Relaxed surfaces of BaNiO3 (Pn-3)

Miller indices refer to the conventional cell with roughly a = 9.2 Å. A slab's termination, or an adsorbate's site, needn't be the most stable one. Unless it was free, the lattice is the bulk crystal's, which may come from another functional.

A (111) slab (24 Ba, 24 Ni and 72 O atoms), relaxed in r2SCAN with the first 56 atoms held:
120
Lattice="12.9449 0 0 6.4725 11.2106 0 0 0 25.3276" pbc="T T F"
Ni 11.965 4.303 10.542
Ni 16.181 8.211 10.542
Ni 10.689 9.908 10.542
O 12.945 2.685 10.599
O 8.798 9.868 10.599
O 17.092 9.868 10.599
O 10.984 5.927 10.678
O 15.265 6.549 10.678
O 12.586 9.946 10.678
Ba 0 0 11.101
O 8.28 0.014 11.112
O 2.345 4.033 11.112
O 8.793 7.163 11.112
O 4.306 0.222 11.699
O 10.6 3.618 11.699
O 4.511 7.371 11.699
O 10.779 0.836 12.133
O 1.807 1.458 12.133
Ba 6.472 1.473 12.143
Ni 13.925 3.171 12.143
O 12.945 4.789 12.086
Ba 4.512 4.869 12.143
Ba 8.433 4.869 12.143
Ni 8.729 8.776 12.143
O 10.62 8.816 12.086
O 15.27 8.816 12.086
O 6.832 8.916 12.133
Ni 16.181 10.474 12.143
Ni 3.236 0.737 13.185
O 12.586 2.294 13.194
O 4.147 2.394 13.241
O 8.798 2.394 13.241
Ni 10.689 2.434 13.185
Ba 10.985 6.342 13.185
Ba 14.905 6.342 13.185
O 6.472 6.422 13.241
Ni 5.492 8.04 13.185
Ba 12.945 9.737 13.185
O 17.61 9.752 13.194
O 8.639 10.375 13.194
O 14.906 3.84 13.629
O 8.817 7.592 13.629
O 15.111 10.989 13.629
Ba 0 0 14.227
O 10.625 4.047 14.215
O 17.072 7.178 14.215
O 11.138 11.196 14.215
O 6.832 1.265 14.65
O 4.152 4.662 14.65
O 8.434 5.284 14.65
O 2.325 1.343 14.729
O 10.62 1.343 14.729
O 6.472 8.526 14.729
Ni 8.729 1.303 14.785
Ni 3.236 3 14.785
Ni 7.452 6.908 14.785
Ba 13.173 4.488 7.192
Ba 10.246 8.769 7.192
Ba 15.417 9.164 7.192
O 4.823 1.841 7.627
O 8.939 3.256 7.627
O 5.655 6.113 7.627
Ba 6.472 3.737 7.872
O 10.75 6.239 7.983
O 15.112 6.19 7.983
O 12.973 9.992 7.983
Ni 5.526 0.355 8.133
Ni 9.875 4.608 8.133
Ni 4.017 6.248 8.133
O 14.962 3.565 8.354
O 8.551 7.681 8.354
O 15.321 11.175 8.354
O 11.215 3.751 8.886
O 17.034 7.836 8.886
O 10.586 10.834 8.886
O 6.635 1.027 9.315
O 4.044 4.951 9.315
O 8.738 5.232 9.315
Ni 15.103 5 9.539
O 13.281 5.068 9.501
Ni 9.723 6.841 9.539
O 10.693 8.385 9.501
O 14.86 8.968 9.501
Ni 14.008 10.58 9.539
Ba 9.89 1.675 9.786
Ba 2.978 1.808 9.786
Ba 12.945 7.474 9.789
Ba 6.549 7.728 9.786
Ba 12.868 3.483 15.541
Ba 6.472 3.737 15.538
Ba 16.439 9.403 15.541
Ba 9.527 9.535 15.541
Ni 5.409 0.631 15.789
O 4.557 2.243 15.827
O 8.724 2.825 15.827
Ni 9.694 4.369 15.789
O 6.136 6.142 15.827
Ni 4.314 6.211 15.789
O 10.679 5.978 16.013
O 15.373 6.259 16.013
O 12.783 10.184 16.013
O 8.831 0.377 16.441
O 2.384 3.374 16.441
O 8.203 7.459 16.441
O 4.096 0.036 16.974
O 10.866 3.53 16.974
O 4.455 7.645 16.974
Ni 15.401 4.963 17.194
Ni 9.542 6.602 17.194
Ni 13.892 10.856 17.194
O 6.444 1.218 17.344
O 4.306 5.021 17.344
O 8.668 4.971 17.344
Ba 12.945 7.474 17.455
O 13.762 5.098 17.701
O 10.479 7.954 17.701
O 14.594 9.369 17.701
Ba 4.001 2.047 18.136
Ba 9.172 2.441 18.136
Ba 6.245 6.722 18.136

A (210) slab (36 Ba, 36 Ni and 108 O atoms), relaxed in r2SCAN with the first 66 atoms held:
180
Lattice="9.1534 0 0 0 20.4677 0 0 0 28.0806" pbc="T T F"
Ba 3.674 2.45 11.806
O 1 9.21 11.994
O 3.577 9.21 11.994
Ni 5.479 19.444 11.994
Ni 8.251 19.444 11.994
Ba 3.674 15.971 12.181
O 6.756 2.669 12.285
Ni 2.288 7.971 12.613
Ba 8.251 11.07 12.613
O 2.288 18.292 12.57
O 8.777 4.586 12.736
O 4.953 4.392 12.833
Ni 6.865 4.497 12.801
O 5.461 17.685 12.751
O 2.288 4.541 12.888
O 8.269 17.783 12.946
Ba 0 2.047 13.017
Ba 4.577 12.281 13.017
O 6.974 13.24 12.958
O 0.884 6.778 13.088
O 2.18 11.321 13.076
O 6.865 20.02 13.146
Ni 2.288 20.064 13.233
O 4.2 20.17 13.201
O 3.693 6.876 13.283
O 0.376 19.975 13.298
Ba 0.902 13.491 13.42
Ni 6.865 16.59 13.421
O 6.865 6.269 13.464
O 2.397 1.424 13.749
Ba 5.479 8.591 13.853
Ni 0.902 5.117 14.04
Ni 3.674 5.117 14.04
O 5.577 15.351 14.04
O 8.153 15.351 14.04
Ba 5.479 1.643 14.227
O 2.397 8.81 14.332
O 6.865 3.965 14.616
Ni 6.865 14.111 14.66
Ba 0.902 17.21 14.66
O 3.693 3.358 14.798
Ni 2.288 10.637 14.847
O 0.376 10.727 14.783
O 4.2 10.532 14.88
O 6.865 10.681 14.935
O 0.884 3.455 14.993
O 2.18 19.38 15.005
Ba 0 8.187 15.064
O 8.269 12.919 15.135
O 6.974 17.462 15.123
Ba 4.577 18.421 15.064
O 2.288 5.693 15.193
O 4.953 5.842 15.248
O 8.777 5.648 15.345
Ni 6.865 5.737 15.28
O 5.461 13.016 15.329
Ni 2.288 2.263 15.467
O 2.288 12.409 15.511
Ba 8.251 19.631 15.467
O 6.756 7.565 15.796
Ba 3.674 14.731 15.9
O 1 1.023 16.087
O 3.577 1.023 16.087
Ni 5.479 11.257 16.087
Ni 8.251 11.257 16.087
Ba 3.674 7.784 16.274
Ba 4.14 6.507 7.047
Ba 0.739 18.383 7.366
O 2.682 8.404 7.653
O 7.943 19.786 7.89
O 6.921 11.153 8.082
O 1.863 14.056 8.096
Ba 0.202 10.248 8.24
O 0.689 16.261 8.332
O 5.957 5.278 8.495
Ni 7.033 6.784 8.618
Ba 4.617 10.216 8.704
O 5.051 12.789 8.745
O 5.568 7.769 8.776
O 8.737 12.717 8.817
O 2.258 12.93 8.794
Ba 5.541 20.205 8.818
O 2.681 6.036 8.875
O 8.171 8.079 8.869
Ni 2.233 15.662 8.925
O 2.489 19.54 8.911
O 8.279 5.496 9.013
Ni 6.893 12.688 8.959
Ba 0.491 0.693 9.189
Ni 2.334 7.822 9.318
O 3.833 15.067 9.336
Ni 7.034 4.226 9.495
O 6.956 14.451 9.502
Ba 5.725 16.656 9.555
O 5.803 2.86 9.747
O 2.246 9.579 9.725
Ni 3.781 13.339 9.987
O 8.24 2.916 10.053
Ni 0.821 13.123 10.073
O 2.474 17.031 10.157
Ba 1.081 4.745 10.425
O 0.446 18.957 10.604
Ni 6.905 1.81 10.749
O 0.838 11.445 10.744
O 3.69 11.544 10.698
O 6.826 12.204 10.664
O 4.301 18.771 10.693
Ni 2.384 18.896 10.704
Ba 9.088 16.48 10.82
Ba 4.552 6.248 10.853
O 6.863 18.872 10.872
O 2.092 7.124 10.964
O 8.196 0.607 11.127
O 5.473 0.703 11.131
O 6.861 5.146 11.08
O 2.264 13.845 11.11
O 4.994 14.022 11.224
Ba 8.383 7.324 11.348
O 8.798 13.858 11.276
Ni 6.888 13.956 11.268
O 2.299 0.139 11.44
Ni 2.289 10.427 11.373
O 6.771 15.782 11.714
O 6.729 14.909 16.374
O 2.287 10.117 16.644
Ni 2.305 20.269 16.715
Ba 8.342 2.859 16.838
Ni 6.88 16.721 16.813
O 8.852 16.78 16.804
O 4.989 16.72 16.892
O 6.879 5.124 17.003
O 5.428 9.579 16.965
O 8.21 9.581 16.96
O 2.044 3.204 17.078
O 2.359 16.812 17.052
Ba 4.499 4.089 17.158
O 6.863 11.796 17.236
O 0.383 11.828 17.313
Ni 2.251 11.823 17.299
O 0.87 19.2 17.324
O 3.735 19.2 17.341
Ni 6.82 8.454 17.375
O 4.204 11.983 17.356
O 6.891 18.487 17.422
Ba 8.882 14.253 17.6
Ba 0.749 5.544 17.777
O 2.257 13.693 17.794
Ni 0.929 17.535 18.024
O 6.295 2.399 18.199
O 8.054 7.352 18.221
Ni 3.784 17.499 18.158
O 5.623 7.423 18.334
O 2.43 0.754 18.397
Ni 6.807 6.046 18.64
O 6.896 16.234 18.582
Ni 1.989 2.45 18.662
Ba 5.91 13.864 18.965
Ba 5.045 0.241 19.102
Ba 4.419 10.417 19.135
O 2.11 11.14 19.143
Ni 2.765 14.782 19.112
O 4.068 15.886 19.083
Ni 6.952 17.991 19.123
O 0.395 2.108 19.157
O 7.921 4.627 19.162
Ba 8.802 10.398 19.174
O 2.284 17.97 19.184
O 2.41 4.114 19.348
O 8.801 17.742 19.293
O 5.111 18.113 19.352
Ni 6.504 3.494 19.603
O 5.616 5.075 19.646
O 1.209 15.07 19.735
O 7.179 19.587 19.879
Ba 0.537 20.017 19.882
O 8.097 12.669 20.027
O 3.578 13.665 20.203
O 5.33 2.584 20.599
Ba 1.139 12.976 21.004
Ba 3.84 4.286 21.209

A (211) slab (36 Ba, 36 Ni and 108 O atoms), relaxed in r2SCAN with the first 63 atoms held:
180
Lattice="12.9449 0 0 0 15.8542 0 0 0 26.6892" pbc="T T F"
O 4.511 4.628 11.315
Ba 3.236 10.569 11.637
Ba 9.709 10.569 11.637
O 1.961 0.656 11.958
Ba 6.472 8.448 12.032
O 1.807 8.458 12.047
O 6.832 13.742 12.063
Ni 8.729 5.806 12.203
O 2.325 5.862 12.163
O 6.832 5.941 12.24
O 10.62 5.862 12.163
Ni 8.729 13.733 12.203
O 2.325 13.789 12.163
O 10.62 13.789 12.163
Ba 1.96 3.163 12.374
Ba 10.985 3.163 12.374
O 6.472 3.22 12.454
O 6.472 11.147 12.454
O 10.625 0.656 12.58
O 10.779 8.458 12.669
Ni 3.236 7.406 12.768
Ni 3.236 15.333 12.768
Ni 5.492 4.764 12.94
Ni 5.492 12.691 12.94
O 4.152 1.091 13.195
O 8.817 4.194 13.209
O 4.306 8.892 13.284
O 8.434 1.677 13.402
O 8.817 12.247 13.387
Ba 0 0 13.505
Ba 6.472 0 13.505
Ba 0 6.364 13.505
O 4.665 6.375 13.52
Ba 0 9.49 13.505
O 8.28 9.479 13.491
O 4.128 3.607 13.624
O 4.511 14.177 13.608
O 8.639 6.962 13.727
O 4.128 11.66 13.802
O 8.793 14.763 13.816
Ni 7.452 3.163 14.071
Ni 7.452 11.09 14.071
Ni 9.709 0.521 14.242
Ni 9.709 8.448 14.242
O 2.166 7.396 14.341
O 2.32 15.198 14.43
O 6.472 4.707 14.557
O 6.472 12.634 14.557
Ba 1.96 12.691 14.637
Ba 10.985 12.691 14.637
O 2.325 2.065 14.848
Ni 4.216 2.121 14.808
O 10.62 2.065 14.848
O 6.113 9.913 14.77
O 2.325 9.992 14.848
Ni 4.216 10.048 14.808
O 10.62 9.992 14.848
O 6.113 2.112 14.948
Ba 6.472 7.406 14.979
O 11.138 7.396 14.963
O 10.984 15.198 15.052
Ba 3.236 5.285 15.374
Ba 9.709 5.285 15.374
Ba 12.184 11.178 6.232
O 10.456 12.554 6.977
O 10.719 9.988 7.665
Ba 2.809 15.818 7.808
Ba 3.231 7.843 7.857
O 3.864 10.454 7.975
O 3.787 2.573 8.172
O 8.478 5.614 8.218
Ni 9.517 11.467 8.242
Ba 9.155 7.999 8.283
Ba 10.154 14.571 8.293
O 0.424 2.977 8.444
O 0.403 11.054 8.355
Ni 2.233 10.843 8.613
O 8.309 12.866 8.566
O 8.545 3.201 8.746
O 0.043 0.468 8.772
Ni 2.211 2.968 8.808
O 12.898 8.431 8.772
O 4.331 14.044 8.827
Ba 12.845 5.494 9.002
O 4.229 5.994 8.967
O 8.263 10.345 8.993
Ba 5.943 11.466 8.962
Ni 11.93 9.927 9.199
Ni 12.074 1.993 9.341
Ni 9.522 4.633 9.251
O 10.575 6.221 9.538
O 10.871 11.61 9.471
Ba 6.433 5.011 9.595
O 2.286 9.343 9.568
O 11.124 3.55 9.741
O 1.887 6.887 9.718
O 2.464 12.259 9.731
O 1.854 14.732 9.736
O 2.359 1.501 9.795
O 10.661 0.895 9.905
Ba 6.484 14.567 9.867
O 2.123 4.301 10.002
O 10.651 8.877 10.023
Ni 0.96 0.389 10.396
Ni 0.919 8.356 10.368
Ba 0.144 12.785 10.389
Ni 3.261 5.849 10.54
Ni 3.359 13.797 10.456
Ba 8.453 1.933 10.79
O 12.903 9.978 10.79
O 12.942 1.892 10.918
Ba 4.619 2.076 10.883
O 8.764 4.524 10.855
O 8.927 15.05 10.878
O 12.541 15.127 11.04
O 12.59 7.209 11.146
O 8.827 7.313 11.09
Ni 10.709 7.334 11.076
O 4.097 7.358 11.148
O 4.759 12.679 11.112
O 4.2 15.309 11.166
Ni 10.75 15.374 11.178
O 8.349 3.203 15.733
O 8.573 11.369 15.69
O 8.77 0.606 15.785
O 0.365 0.542 15.886
Ni 2.265 0.529 15.922
O 4.111 0.634 15.896
Ni 2.229 8.484 15.939
O 4.106 8.482 15.902
O 8.78 8.644 16
O 0.379 8.719 15.957
O 12.727 5.901 16.137
O 4.18 11.318 16.151
O 12.893 13.834 16.15
Ba 4.636 13.966 16.208
O 4.317 3.206 16.268
Ba 8.419 14.108 16.328
Ba 12.915 2.914 16.442
Ni 9.82 10.167 16.443
Ni 9.61 2.039 16.478
Ni 11.979 7.585 16.534
Ni 11.974 15.368 16.694
O 11.16 11.428 16.851
O 2.374 14.755 17.013
O 2.08 6.963 17.124
O 11.121 1.045 17.258
O 10.591 3.51 17.337
O 10.984 8.933 17.284
Ba 6.529 10.941 17.268
O 2.177 1.775 17.399
Ba 6.532 3.201 17.51
O 2.418 9.523 17.538
O 1.871 12.134 17.465
O 1.864 4.33 17.562
Ni 0.948 13.724 17.649
O 10.596 14.334 17.579
Ni 0.765 5.732 17.681
Ni 3.373 3.29 17.765
Ni 3.504 11.08 17.782
O 9.151 5.665 18.013
O 8.623 1.783 18.057
O 4.343 4.832 18.105
Ni 10.931 12.669 18.084
Ba 0.167 10.214 18.196
O 9.134 10.675 18.211
O 0.128 15.278 18.218
Ni 10.855 5.107 18.259
O 12.603 7.225 18.331
O 9.119 12.115 18.266
O 4.512 12.511 18.269
O 12.544 4.581 18.522
Ba 3.922 7.574 18.514
Ba 9.109 7.968 18.568
O 4.649 9.965 18.625
O 12.59 12.818 18.59
O 4.26 2.257 18.877
O 11.389 6.768 18.932
Ba 2.683 0.29 19.131
Ba 10.54 1.924 19.371

A (100) slab (24 Ba, 24 Ni and 72 O atoms), relaxed in r2SCAN with the first 60 atoms held:
120
Lattice="9.1534 0 0 0 9.1534 0 0 0 33.5989" pbc="T T F"
O 3.693 6.756 12.477
O 0.884 6.974 12.477
Ba 4.577 0 12.853
Ba 0 4.577 12.853
O 8.269 2.18 13.229
O 5.461 2.397 13.229
O 2.397 4.953 13.737
O 2.18 8.777 13.737
Ba 5.479 5.479 13.755
Ni 2.288 6.865 13.755
Ba 8.251 8.251 13.755
O 2.288 2.288 13.853
O 0.376 0.884 15.033
O 4.2 3.693 15.033
Ni 2.288 0.902 15.141
O 6.865 1 15.141
Ni 5.479 2.288 15.141
Ni 8.251 2.288 15.141
O 6.865 3.577 15.141
Ni 2.288 3.674 15.141
O 1 6.865 15.141
O 3.577 6.865 15.141
O 4.2 0.884 15.25
O 0.376 3.693 15.25
O 2.288 2.288 16.43
O 2.18 4.953 16.546
Ba 8.251 5.479 16.527
Ni 2.288 6.865 16.527
Ba 5.479 8.251 16.527
O 2.397 8.777 16.546
O 5.461 2.18 17.053
O 8.269 2.397 17.053
Ba 0 0 17.43
Ba 4.577 4.577 17.43
O 0.884 6.756 17.806
O 3.693 6.974 17.806
O 6.756 0.376 18.314
Ba 3.674 0.902 18.332
Ni 6.865 2.288 18.332
Ba 0.902 3.674 18.332
O 6.974 4.2 18.314
O 6.865 6.865 18.43
O 8.777 5.461 19.609
O 4.953 8.269 19.609
O 5.577 2.288 19.718
O 8.153 2.288 19.718
Ni 6.865 5.479 19.718
O 2.288 5.577 19.718
Ni 0.902 6.865 19.718
Ni 3.674 6.865 19.718
O 2.288 8.153 19.718
Ni 6.865 8.251 19.718
O 4.953 5.461 19.827
O 8.777 8.269 19.827
O 6.865 6.865 21.006
O 6.974 0.376 21.122
Ba 0.902 0.902 21.104
Ni 6.865 2.288 21.104
Ba 3.674 3.674 21.104
O 6.756 4.2 21.122
O 8.283 2.153 8.01
O 5.447 2.424 8.01
Ba 5.094 4.949 7.978
Ba 8.636 8.782 7.978
Ba 4.235 0.278 8.65
Ba 0.342 4.299 8.65
O 0.848 6.856 8.685
O 3.729 6.875 8.685
O 6.695 0.374 9.193
O 7.036 4.203 9.193
Ni 6.865 2.288 9.257
O 6.865 6.865 9.314
O 4.954 5.402 10.524
O 2.235 5.584 10.508
Ni 3.691 6.822 10.52
Ni 0.886 6.909 10.52
O 2.341 8.146 10.508
O 8.777 8.328 10.524
O 5.583 2.267 10.62
O 8.148 2.31 10.62
Ni 6.873 5.492 10.578
O 8.758 5.528 10.591
O 4.973 8.202 10.591
Ni 6.858 8.238 10.578
Ba 0.917 0.912 11.787
Ba 3.66 3.665 11.787
O 6.865 6.865 11.863
O 6.989 0.372 11.981
Ni 6.865 2.288 11.977
O 6.741 4.205 11.98
O 3.796 6.582 21.606
O 0.962 6.984 21.618
Ba 9.084 4.663 22.158
Ba 4.822 8.907 22.17
O 8.252 2.228 22.321
O 5.445 2.36 22.366
Ni 2.413 6.982 22.746
O 2.269 8.8 22.74
O 2.318 2.387 22.875
Ba 8.221 8.076 23.121
O 2.25 5.134 23.254
Ba 5.469 5.318 23.395
O 0.402 0.775 24.07
Ni 2.237 0.94 24.077
Ni 8.257 2.089 24.123
Ni 5.417 2.158 24.193
O 6.802 0.917 24.264
O 4.121 0.826 24.385
O 0.365 3.384 24.446
Ni 2.296 3.441 24.418
O 4.192 3.515 24.436
O 3.438 6.971 24.384
O 6.887 3.312 24.515
O 9.066 6.109 24.474
Ni 1.765 6.144 24.823
O 2.2 1.982 25.541
O 2.216 4.638 25.786
Ba 8.912 4.689 26.416
O 1.44 7.022 26.356
Ba 3.242 8.595 26.355
